Relaxed point defects in PbS3 (P21/m)

Each is one defect in a periodic cell, named by the atoms that it adds and removes. Nearby atoms may have rearranged, and its site needn't be the most stable one. Unless it was free, the lattice is the bulk crystal's, which may come from another functional.

One Pb vacancy (Pb11S36, charge -2), relaxed in r2SCAN+rVV10:
47
Lattice="4.098 0 8.6315 11.1765 0 -1.1795 0 12.0468 0" pbc="T T T"
S 7.223 7.047 -0.387
S 7.175 3 -0.324
S 7.163 11.093 -0.332
S 1.652 3.035 0.264
S 8.947 3.013 0.343
S 1.642 11.042 0.251
S 8.935 11.044 0.334
S 1.642 7.028 0.388
S 8.93 7.022 0.45
S 3.426 2.971 0.902
S 3.47 7.041 0.872
S 3.412 11.085 0.907
Pb 11.699 4.867 2.066
Pb 11.703 9.166 2.072
Pb 6.091 1.004 2.696
Pb 6.135 4.995 2.667
Pb 6.127 9.044 2.656
S 8.946 1.011 2.98
S 8.923 9.058 3.039
S 8.937 5.01 3.053
S 3.306 1.024 3.6
S 3.35 5.032 3.582
S 3.35 9.062 3.586
S 11.846 7.013 3.729
S 11.872 3.076 3.948
S 11.87 10.917 4.009
S 6.29 3.023 4.472
S 6.287 7.02 4.455
S 6.273 11.015 4.455
Pb 9.191 2.945 4.786
Pb 9.161 7.038 4.799
Pb 9.168 11.112 4.784
Pb 3.435 2.973 5.38
Pb 3.457 7.038 5.373
Pb 3.445 11.118 5.37
S 11.921 1.014 6.493
S 12.026 5.057 6.472
S 12.027 9.012 6.462
S 6.362 0.997 7.04
S 13.7 1.007 7.134
S 6.282 4.985 7.14
S 6.29 9.072 7.13
S 13.751 4.969 7.245
S 13.752 9.126 7.236
S 8.129 1 7.712
S 8.095 5.043 7.672
S 8.096 8.993 7.686

One S vacancy (Pb12S35, charge -4), relaxed in r2SCAN+rVV10:
47
Lattice="4.098 0 8.6315 11.1765 0 -1.1795 0 12.0468 0" pbc="T T T"
S 7.315 6.959 -0.212
S 7.725 11.127 -0.074
S 9.66 11.104 0.113
S 9.168 6.959 0.205
S 7.504 2.954 0.332
S 9.449 3.062 0.259
S 1.602 7.075 0.29
S 1.312 3.241 0.492
S 1.482 10.766 0.454
S 3.399 7.012 0.881
S 3.323 11.016 0.873
S 3.151 3.103 0.961
Pb 11.67 0.987 1.977
Pb 11.684 5.064 2.055
Pb 11.655 9.057 2.064
Pb 6.373 0.953 2.537
Pb 6.339 4.986 2.51
Pb 6.275 9.059 2.595
S 9.031 5.203 2.909
S 9.019 8.956 2.911
S 9.063 0.982 3.096
S 3.433 1.007 3.454
S 3.433 5.062 3.529
S 3.447 9.047 3.572
S 11.945 3.006 3.775
S 11.972 11.079 3.829
S 11.975 7.049 3.922
S 6.391 2.986 4.341
S 6.37 7.042 4.41
S 6.411 11.029 4.435
Pb 9.188 7.073 4.773
Pb 9.334 2.99 4.94
Pb 9.353 11.093 4.992
Pb 3.683 3.007 5.24
Pb 3.596 7.038 5.345
Pb 3.67 11.096 5.304
S 10.054 1.054 6.685
S 11.692 4.841 6.742
S 11.877 9.241 6.731
S 13.569 4.786 7.017
S 13.745 8.976 6.957
S 6.13 5.071 7.099
S 6.221 8.959 7.06
S 5.684 1.022 7.371
S 8.053 9.045 7.546
S 7.566 1.051 7.714
S 7.93 4.896 7.666

One interstitial Pb atom (Pb13S36, charge +2), loosely relaxed in r2SCAN+rVV10:
49
Lattice="4.098 0 8.6315 11.1765 0 -1.1795 0 12.0468 0" pbc="T T T"
S 7.067 3.168 -0.365
S 7.055 6.855 -0.302
S 1.661 6.819 0.221
S 1.695 3.198 0.282
S 8.836 7.103 0.324
S 7.197 11.087 0.318
S 8.807 2.902 0.363
S 3.487 2.901 0.848
S 3.418 7.154 0.877
S 2.947 11.015 1.174
Pb 9.828 11.022 1.192
Pb 12.057 1.23 2.13
Pb 11.826 5.064 2.211
Pb 12.068 8.803 2.162
Pb 6.103 8.884 2.545
Pb 6.105 1.167 2.589
Pb 6.183 4.992 2.708
S 8.941 0.946 2.931
S 8.915 9.07 2.931
S 9.045 5.028 3.015
S 3.461 5.037 3.63
S 11.833 11.043 3.729
S 3.474 1.078 3.81
S 3.485 8.989 3.792
S 12.011 3.073 4.044
S 12.032 7.016 4.133
S 6.137 11.035 4.179
S 6.41 7.028 4.493
S 6.412 2.998 4.562
Pb 9.219 3.005 4.806
Pb 9.192 7.027 4.829
Pb 8.76 11.031 4.836
Pb 3.731 3.139 5.538
Pb 3.758 6.939 5.53
Pb 3.486 11.046 5.52
S 12.347 9.106 6.225
S 12.45 0.895 6.262
S 11.838 4.985 6.633
S 6.673 0.833 6.989
S 6.707 9.199 6.959
S 11.264 11.086 6.995
S 13.676 5.031 7.071
S 6.393 5.027 7.199
S 8.26 5.014 7.538
S 13.792 8.707 7.456
S 13.843 1.297 7.553
S 8.263 1.156 8.001
S 8.233 8.902 8.068
S 5.739 11.077 8.427

One interstitial S atom (Pb12S37, charge +2), loosely relaxed in r2SCAN+rVV10:
49
Lattice="4.098 0 8.6315 11.1765 0 -1.1795 0 12.0468 0" pbc="T T T"
S 7.025 10.579 0.024
S 7.304 3.101 0.086
S 7.267 6.934 0.053
S 9.153 7.04 0.1
S 1.904 3.035 0.252
S 9.199 2.995 0.34
S 1.618 11.043 0.355
S 1.562 6.802 0.59
S 3.441 7.007 0.78
S 3.682 2.943 0.865
S 3.436 11.131 0.878
S 8.724 10.654 0.962
Pb 11.803 9.047 1.888
Pb 11.834 0.892 1.962
Pb 11.707 5.115 2.098
Pb 6.202 0.883 2.526
Pb 6.031 5.116 2.572
Pb 5.929 8.978 2.649
S 8.886 9.289 2.617
S 8.933 5.083 2.956
S 9.006 1.091 3.054
S 3.441 0.999 3.634
S 3.332 9.026 3.561
S 3.305 4.988 3.688
S 11.901 10.991 3.746
S 11.814 7.132 3.804
S 12.01 2.775 3.959
S 6.249 2.992 4.212
S 6.335 11 4.386
S 6.299 7.037 4.475
Pb 9.034 7.073 4.702
Pb 8.815 3.129 4.802
Pb 9.193 11.136 4.766
Pb 3.767 2.984 5.438
Pb 3.488 7.046 5.432
Pb 3.601 11.021 5.392
S 11.396 1.882 5.723
S 12.776 0.596 6.53
S 13.391 5.07 6.841
S 11.686 9.168 6.761
S 11.508 4.919 6.885
S 6.446 1.031 7.047
S 13.541 8.903 7.089
S 6.224 4.872 7.198
S 6.035 9.123 7.308
S 14.22 1.671 7.45
S 8.074 5.192 7.482
S 8.196 0.818 7.731
S 7.857 8.822 7.704

One interstitial S atom (Pb12S37, charge -2), loosely relaxed in r2SCAN+rVV10:
49
Lattice="4.098 0 8.6315 11.1765 0 -1.1795 0 12.0468 0" pbc="T T T"
S 7.138 3.06 -0.205
S 7.284 7.091 -0.193
S 7.128 10.958 -0.12
S 2.518 11.165 -0.103
S 9.126 7.053 0.234
S 8.981 11.077 0.215
S 8.915 2.927 0.437
S 1.531 7.062 0.531
S 1.571 2.816 0.618
S 0.816 10.747 0.865
S 4.137 10.808 0.899
S 3.383 7.052 1.039
S 3.409 2.901 1.053
Pb 11.668 0.926 2.07
Pb 11.694 5.043 2.068
Pb 11.715 8.943 2.203
Pb 6.05 5.193 2.49
Pb 6.051 0.914 2.576
S 8.861 5.204 2.777
Pb 6.025 9.016 2.844
S 8.88 0.944 3.063
S 8.892 9.077 3.148
S 3.314 0.98 3.627
S 3.313 5.155 3.582
S 11.848 3.022 3.837
S 3.321 9.036 3.864
S 11.819 11.033 3.934
S 11.862 6.876 4.049
S 6.201 3.121 4.126
Pb 9.017 3.153 4.623
S 6.229 6.93 4.565
S 6.202 11.097 4.561
Pb 9.071 6.973 4.806
Pb 9.027 11.085 4.97
Pb 3.513 3.084 5.308
Pb 3.516 6.99 5.573
Pb 3.468 11.133 5.578
S 11.69 1.066 6.576
S 11.834 4.94 6.61
S 11.677 9.042 6.583
S 6.038 1.768 6.941
S 13.537 9.147 6.927
S 6.955 9.002 6.979
S 7.966 1.626 7.136
S 13.485 0.923 7.156
S 13.645 4.979 7.152
S 6.075 4.896 7.419
S 7.905 4.789 7.862
S 8.446 8.387 8.024

One interstitial S atom (Pb12S37, charge -1, atomic moments summing to 0.7 μB), loosely relaxed in r2SCAN+rVV10:
49
Lattice="4.098 0 8.6315 11.1765 0 -1.1795 0 12.0468 0" pbc="T T T"
S 7.141 3.046 -0.37
S 7.178 7.085 -0.246
S 6.994 11.056 -0.094
S 8.855 11.069 0.213
S 8.97 7.014 0.357
S 8.833 2.976 0.472
S 1.663 2.918 0.552
S 1.598 7.05 0.554
S 3.905 11.027 0.62
S 3.511 3.02 0.945
S 3.432 7.018 1.026
S 0.654 10.847 1.02
Pb 11.674 0.988 2.107
Pb 11.743 5.017 2.097
Pb 11.688 8.919 2.205
Pb 6.091 5.05 2.553
Pb 6.054 0.987 2.67
Pb 6.035 9.049 2.707
S 8.896 5.079 2.891
S 8.894 0.984 3.097
S 8.89 9.071 3.071
S 3.317 1.013 3.669
S 3.355 5.051 3.652
S 3.316 9.047 3.725
S 11.859 3.054 3.901
S 11.816 11.02 3.924
S 11.88 6.867 4.038
S 6.247 3.103 4.374
S 6.25 6.957 4.429
S 6.228 11.059 4.502
Pb 9.093 3.11 4.726
Pb 9.084 6.996 4.78
Pb 9.059 11.042 4.911
Pb 3.501 3.033 5.427
Pb 3.539 7.03 5.483
Pb 3.461 11.075 5.497
S 11.979 4.976 6.516
S 11.709 1.126 6.563
S 11.64 8.952 6.629
S 6.489 1.403 6.918
S 6.655 8.778 6.997
S 13.463 9.208 7.07
S 13.486 0.853 7.156
S 13.699 5.076 7.293
S 6.139 5.039 7.365
S 8.293 1.58 7.492
S 7.973 4.997 7.805
S 8.339 8.457 7.819
S 6.279 11.037 8.397

Pb in place of one S atom (Pb13S35, charge +2), loosely relaxed in r2SCAN+rVV10:
48
Lattice="4.098 0 8.6315 11.1765 0 -1.1795 0 12.0468 0" pbc="T T T"
S 7.444 11.012 -0.307
S 7.196 3.389 -0.188
S 9.328 11.511 -0.14
S 7.401 7.228 -0.049
S 9.269 7.111 0.21
S 1.709 11.117 0.352
S 1.602 2.91 0.481
S 1.475 7.052 0.604
S 8.866 3.306 0.813
S 3.525 10.987 0.825
S 3.448 2.996 0.853
S 3.342 7.003 0.923
Pb 11.893 4.969 2.04
Pb 11.774 0.955 2.126
Pb 11.794 9.08 2.147
S 8.877 4.681 2.485
Pb 5.891 5.009 2.51
Pb 6.162 0.915 2.564
Pb 6.089 9.014 2.579
S 8.982 9.052 2.973
S 8.999 0.914 3.202
S 3.428 0.963 3.641
S 3.396 9.019 3.633
S 3.384 4.937 3.662
S 11.896 6.965 3.83
S 11.948 2.936 3.996
S 11.954 11.121 4.101
S 6.244 3.001 4.3
S 6.347 6.943 4.312
S 6.3 10.99 4.415
Pb 9.094 6.973 4.584
Pb 8.885 3.063 4.756
Pb 8.932 10.899 4.936
Pb 3.626 7.026 5.411
Pb 3.642 2.928 5.47
Pb 3.64 11.018 5.476
Pb 11.491 1.039 5.991
S 11.899 9.077 6.65
S 11.915 4.996 6.712
S 13.773 8.958 6.865
S 13.984 0.914 7.095
S 6.162 0.954 7.237
S 13.748 5.219 7.155
S 6.077 8.988 7.23
S 5.978 4.97 7.314
S 8.025 1.08 7.548
S 7.82 5.086 7.703
S 7.907 8.85 7.672

Pb in place of one S atom (Pb13S35, charge -2), loosely relaxed in r2SCAN+rVV10:
48
Lattice="4.098 0 8.6315 11.1765 0 -1.1795 0 12.0468 0" pbc="T T T"
S 7.43 7.108 -0.52
S 7.398 2.909 0.005
S 7.491 11.13 0.018
S 1.508 7.054 0.196
S 9.318 3.198 0.327
S 9.422 10.854 0.297
S 1.658 11.228 0.335
S 1.636 2.841 0.382
S 9.086 7.025 0.402
S 3.458 3.111 0.845
S 3.462 10.931 0.854
S 3.201 7.043 1.021
Pb 11.638 0.966 2.042
Pb 11.612 5.003 2.066
Pb 11.606 9.03 2.082
Pb 6.065 0.987 2.589
Pb 6.034 4.997 2.614
Pb 6.04 9.036 2.62
S 8.877 1.01 3.05
S 8.837 5.07 3.086
S 8.843 8.992 3.098
S 3.23 5.118 3.484
S 3.239 8.971 3.53
S 3.284 1.022 3.583
S 11.78 2.992 3.868
S 11.718 7.01 3.851
S 11.791 11.029 3.919
S 6.2 2.987 4.42
S 6.168 7.01 4.4
S 6.218 11.04 4.425
Pb 8.986 3.035 4.83
Pb 8.994 11.034 4.838
Pb 8.97 7.022 4.897
Pb 3.384 7.024 5.339
Pb 3.423 2.999 5.462
Pb 3.454 11.094 5.46
S 14.185 1.037 6.402
S 12.253 5.051 6.446
Pb 11.657 0.984 6.516
S 12.223 8.974 6.487
S 6.342 8.997 7.014
S 6.258 5.069 7.069
S 6.212 0.995 7.256
S 13.933 9.235 7.279
S 13.88 4.809 7.402
S 8.105 1.026 7.478
S 8.005 4.963 7.803
S 8.056 9.072 7.828

S in place of one Pb atom (Pb11S37, charge +2), relaxed in r2SCAN+rVV10:
48
Lattice="4.098 0 8.6315 11.1765 0 -1.1795 0 12.0468 0" pbc="T T T"
S 7.237 7.011 -0.46
S 7.199 3.114 -0.158
S 7.177 10.96 -0.234
S 9.025 7.059 0.134
S 9.033 3.085 0.29
S 8.985 10.935 0.309
S 1.705 2.962 0.45
S 1.652 7.038 0.521
S 1.706 11.074 0.481
S 3.516 7.012 0.84
S 3.561 11.056 0.813
S 3.541 3.011 0.869
Pb 11.756 4.918 1.98
Pb 11.75 9.086 1.991
Pb 6.414 0.983 2.389
Pb 6.139 5.084 2.606
Pb 6.139 8.951 2.623
S 12.301 0.987 2.727
S 9.045 0.996 2.902
S 8.998 5.002 3
S 9.004 9.07 3.046
S 3.195 0.991 3.685
S 3.361 4.973 3.674
S 11.883 6.999 3.689
S 3.361 9.082 3.681
S 11.97 2.678 3.898
S 11.976 11.345 3.895
S 6.248 2.929 4.261
S 6.255 11.101 4.296
S 6.305 7.01 4.488
Pb 8.989 2.97 4.757
Pb 9.147 7.019 4.807
Pb 8.998 11.103 4.795
Pb 3.497 7.023 5.442
Pb 3.775 3.092 5.504
Pb 3.777 10.957 5.522
S 11.846 4.977 6.445
S 11.874 9.077 6.38
S 11.727 0.982 6.723
S 13.66 4.912 6.991
S 13.663 9.093 7.012
S 6.208 1.015 7.208
S 13.556 1.015 7.186
S 6.144 4.975 7.245
S 6.107 9.027 7.274
S 8.053 0.975 7.613
S 7.962 8.996 7.604
S 7.982 5.038 7.662

S in place of one Pb atom (Pb11S37, charge -2), loosely relaxed in r2SCAN+rVV10:
48
Lattice="4.098 0 8.6315 11.1765 0 -1.1795 0 12.0468 0" pbc="T T T"
S 9.627 1.068 -0.857
S 7.031 3.07 -0.666
S 7.134 10.937 -0.493
S 7.117 7.24 -0.354
S 8.906 6.849 0.215
S 1.924 3.113 0.405
S 1.709 11.138 0.37
S 8.526 2.846 0.517
S 1.744 6.967 0.451
S 8.756 11.191 0.479
S 3.775 2.918 0.723
S 3.601 7.039 0.823
S 3.499 10.993 0.944
S 11.503 2.249 1.589
Pb 11.65 5.054 1.963
Pb 11.706 9.079 2.202
Pb 6.101 4.951 2.67
Pb 6.033 8.982 2.685
Pb 6.082 0.918 2.752
S 8.867 9.002 2.902
S 8.934 4.968 3.064
S 8.898 0.906 3.197
S 11.795 2.842 3.532
S 3.365 0.933 3.649
S 3.303 4.957 3.563
S 3.33 8.988 3.695
S 11.87 7.041 4.011
S 11.841 10.898 4.092
S 6.276 2.974 4.527
S 6.257 6.966 4.451
S 6.243 10.922 4.516
Pb 9.116 7.036 4.771
Pb 9.081 10.923 4.828
Pb 9.093 2.935 4.856
Pb 3.466 2.92 5.353
Pb 3.512 6.933 5.43
Pb 3.459 11.05 5.466
S 12.479 1.025 6.332
S 11.975 4.777 6.439
S 11.999 9.191 6.466
S 13.812 9.094 7.023
S 6.324 0.883 7.156
S 6.323 4.971 7.188
S 6.286 9.049 7.15
S 13.636 5.16 7.324
S 8.191 5.193 7.465
S 8.166 0.948 7.598
S 8.083 9.038 7.731

S in place of one Pb atom (Pb11S37, charge -1, atomic moments summing to 0.6 μB), relaxed in r2SCAN+rVV10:
48
Lattice="4.098 0 8.6315 11.1765 0 -1.1795 0 12.0468 0" pbc="T T T"
S 9.621 1.061 -0.843
S 7.051 3.12 -0.701
S 7.104 10.93 -0.591
S 7.159 7.224 -0.342
S 8.957 6.842 0.208
S 1.704 11.14 0.387
S 8.527 2.859 0.486
S 1.795 3.046 0.483
S 1.682 7.021 0.456
S 8.658 11.156 0.479
S 3.656 2.968 0.761
S 3.53 7.057 0.853
S 3.509 10.98 0.906
S 11.318 1.745 1.995
Pb 11.691 5.067 2.011
Pb 11.758 9.123 2.14
Pb 6.129 5.002 2.635
Pb 6.008 0.948 2.686
Pb 6.102 9.018 2.652
S 8.942 8.993 2.922
S 8.973 0.948 3.144
S 8.962 4.988 3.055
S 3.369 0.954 3.591
S 11.828 2.878 3.596
S 3.353 4.955 3.584
S 3.388 9.012 3.674
S 11.897 6.997 3.884
S 11.901 10.854 4.096
S 6.299 6.99 4.418
S 6.306 2.987 4.461
S 6.319 10.991 4.467
Pb 9.153 7.044 4.782
Pb 9.159 10.937 4.82
Pb 9.041 2.992 4.877
Pb 3.544 2.917 5.35
Pb 3.568 6.963 5.412
Pb 3.516 11.063 5.436
S 12.505 0.993 6.334
S 12.024 4.795 6.416
S 12.03 9.183 6.451
S 13.835 9.113 7.03
S 6.245 9.045 7.143
S 6.236 0.909 7.21
S 6.18 5.002 7.252
S 13.686 5.169 7.304
S 8.049 5.095 7.539
S 8.09 1.02 7.579
S 8.046 9.031 7.703
